Relaxed structures: P21/c TaON(11-1) on P21/c ZrO2(11-1)

1 cell of TaON(11-1) on 1 of ZrO2(11-1), with [101] along [101]; the film is strained by +3.8% and +3.2% in the plane and −2.8% along its normal. The learned potential PET-MAD placed the film on the substrate, for up to three pairs of terminations. DFT then relaxed up to 6 Å on each side of the interface, with the rest of the substrate held and the rest of the film rigid, and the same atoms of each slab alone.

The interface (24 N, 72 O, 24 Ta and 24 Zr atoms), relaxed in r2SCAN+rVV10:
144
Lattice="6.7735 0 0 3.2502 6.5664 0 0 0 50.4" pbc="T T F"
O 4.405 2.139 7.165
O 1.409 1.271 7.613
O 6.147 4.508 7.701
O 6.006 0.114 8.093
Zr 6.158 2.23 8.056
O 3.123 4.295 8.314
Zr 4.511 5.889 8.332
Zr 3.013 2.236 8.596
Zr 7.934 5.181 8.611
O 3.235 0.074 9.127
O 7.782 3.197 9.311
O 4.978 2.363 9.662
O 4.263 6.176 10.301
O 8.239 5.456 10.693
O 2.769 2.034 10.887
Zr 6.24 6.392 11.232
O 6.053 4.342 11.381
Zr 8.021 3.399 11.468
Zr 4.729 2.778 11.655
O 6.696 1.851 11.784
Zr 9.738 6.395 11.926
O 3.222 4.189 12.248
O 4.497 0.752 12.431
O 4.926 6.53 12.809
O 7.801 3.821 13.493
O 4.98 3.032 13.87
O 9.509 6.17 14.061
Zr 2.99 3.955 14.392
O 2.789 1.919 14.547
Zr 4.752 1.017 14.655
Zr 1.475 0.35 14.813
O 6.688 6.014 14.921
Zr 6.487 3.979 15.076
O 6.742 1.763 15.408
O 4.497 4.901 15.598
O 8.45 4.113 15.975
O 4.551 1.404 16.66
O 1.73 0.616 17.037
O 6.259 3.754 17.227
Zr 6.514 1.538 17.559
O 9.563 6.069 17.714
Zr 4.752 5.167 17.822
Zr 8.249 4.5 17.98
O 3.438 3.598 18.088
Zr 3.237 1.562 18.243
O 6.742 5.913 18.575
O 1.247 2.485 18.765
O 5.2 1.696 19.142
O 4.551 5.554 19.826
O 8.505 4.763 20.209
O 3.009 1.342 20.394
Zr 6.511 5.689 20.727
O 6.316 3.653 20.892
Zr 1.502 2.752 20.996
Zr 5.002 2.082 21.143
O 6.958 1.183 21.249
Zr 3.241 5.719 21.409
O 3.498 3.499 21.746
O 4.767 0.074 21.928
O 5.198 5.849 22.298
O 8.092 3.086 23.008
O 5.246 2.336 23.381
O 3.011 5.498 23.559
Zr 3.26 3.262 23.876
O 3.055 1.239 24.083
Zr 5.002 0.318 24.155
Zr 4.995 6.225 24.323
O 6.946 5.32 24.359
Zr 6.735 3.3 24.596
O 7.011 1.067 24.953
O 4.751 4.211 25.112
O 1.96 3.523 25.475
O 4.842 0.699 26.16
N 5.236 6.45 26.554
N 6.521 3.053 26.733
Ta 6.865 0.836 26.98
Ta 5.104 4.482 27.227
O 3.063 5.385 27.162
O 3.723 2.885 27.428
Ta 8.437 3.767 27.405
Ta 3.442 0.858 27.645
N 7.053 5.229 27.93
N 1.533 1.803 28.094
O 5.537 1.024 28.479
O 4.853 4.761 29.133
N 2.031 4.03 29.511
N 3.312 0.635 29.667
Ta 6.918 4.966 29.934
Ta 1.89 2.056 30.182
O 6.617 2.953 30.166
O 0.519 0.446 30.418
Ta 5.242 1.359 30.398
Ta 3.463 5.013 30.645
N 3.823 2.787 30.903
N 8.345 5.95 31.068
O 5.528 5.195 31.44
O 1.619 2.356 32.11
N 5.583 1.608 32.476
N 3.319 4.755 32.655
Ta 3.683 2.542 32.91
O 3.39 0.526 33.137
Ta 8.682 6.198 33.161
O 7.304 4.589 33.394
Ta 5.262 5.482 33.37
Ta 7.013 2.57 33.622
N 0.602 0.361 33.877
N 5.113 3.506 34.055
O 2.302 2.759 34.42
O 8.416 6.486 35.09
N 5.606 5.738 35.456
N 6.866 2.318 35.635
Ta 0.456 0.105 35.89
Ta 5.456 3.761 36.141
O 3.414 4.656 36.117
Ta 2.035 3.046 36.35
O 4.077 2.153 36.374
Ta 3.786 0.134 36.602
N 7.399 4.491 36.857
N 1.886 1.07 37.035
O 5.848 0.322 37.4
O 5.189 4.049 38.07
N 2.355 3.299 38.433
N 6.889 6.459 38.612
Ta 7.256 4.223 38.848
O 6.886 2.249 38.989
Ta 2.207 1.299 39.102
Ta 5.539 0.695 39.343
O 4.133 6.288 39.353
Ta 3.805 4.247 39.565
N 4.116 2.077 39.878
N 8.709 5.204 39.998
O 5.924 4.516 40.418
O 1.723 1.781 40.929
N 5.921 0.873 41.347
N 3.705 4.052 41.578
Ta 4.103 1.958 42
Ta 9.052 5.498 41.982
O 7 6.464 42.196
Ta 5.689 4.789 42.286
Ta 7.526 1.62 42.547
O 7.718 4.23 42.63
N 5.67 2.836 42.929
N 4.127 6.23 42.914
O 2.547 1.99 43.242

The strained slab of P21/c TaON(11-1) alone (24 N, 24 O and 24 Ta atoms), relaxed in r2SCAN+rVV10:
72
Lattice="6.7735 0 0 3.2502 6.5664 0 0 0 30.24" pbc="T T F"
O 4.914 0.712 6.619
N 6.61 3.044 6.976
N 5.052 6.439 6.953
O 3.013 5.036 7.229
Ta 6.716 1.094 7.317
Ta 5.024 4.497 7.593
O 3.713 2.814 7.709
Ta 3.394 0.734 7.887
Ta 8.467 3.77 7.903
N 7.007 5.217 8.291
N 1.546 1.816 8.517
O 5.691 0.969 8.926
O 4.799 4.76 9.467
N 2.011 4.059 9.868
N 3.336 0.616 10.007
Ta 6.898 5.006 10.303
Ta 1.91 2.006 10.522
O 6.59 2.977 10.532
Ta 5.247 1.389 10.777
O 0.557 0.442 10.863
Ta 3.452 5.036 11.033
N 3.814 2.8 11.261
N 8.345 5.956 11.443
O 5.52 5.207 11.807
O 1.61 2.367 12.476
N 5.574 1.619 12.842
N 3.311 4.766 13.021
Ta 3.674 2.554 13.276
O 3.382 0.538 13.503
Ta 8.674 6.209 13.527
Ta 5.253 5.494 13.736
O 7.295 4.601 13.76
Ta 7.005 2.582 13.988
N 0.594 0.372 14.243
N 5.105 3.518 14.421
O 2.293 2.77 14.787
O 8.407 6.497 15.456
N 5.598 5.749 15.822
N 6.858 2.329 16.001
Ta 0.447 0.117 16.256
Ta 5.447 3.773 16.507
O 3.406 4.667 16.483
O 4.068 2.164 16.74
Ta 2.026 3.057 16.716
Ta 3.778 0.145 16.968
N 7.391 4.502 17.223
N 1.878 1.081 17.401
O 5.84 0.333 17.767
O 5.18 4.06 18.436
N 2.347 3.311 18.799
N 6.881 6.471 18.978
Ta 7.248 4.235 19.215
O 6.877 2.26 19.355
Ta 2.198 1.31 19.468
Ta 5.531 0.706 19.709
O 4.125 6.299 19.719
Ta 3.797 4.259 19.931
N 4.108 2.088 20.244
N 8.7 5.215 20.364
O 5.916 4.527 20.785
O 1.715 1.792 21.295
N 5.912 0.884 21.714
N 3.696 4.064 21.944
Ta 9.043 5.509 22.348
Ta 4.094 1.969 22.366
O 6.992 6.475 22.562
Ta 5.68 4.801 22.652
Ta 7.517 1.631 22.914
O 7.709 4.241 22.996
N 5.661 2.847 23.295
N 4.118 6.242 23.28
O 2.539 2.001 23.608
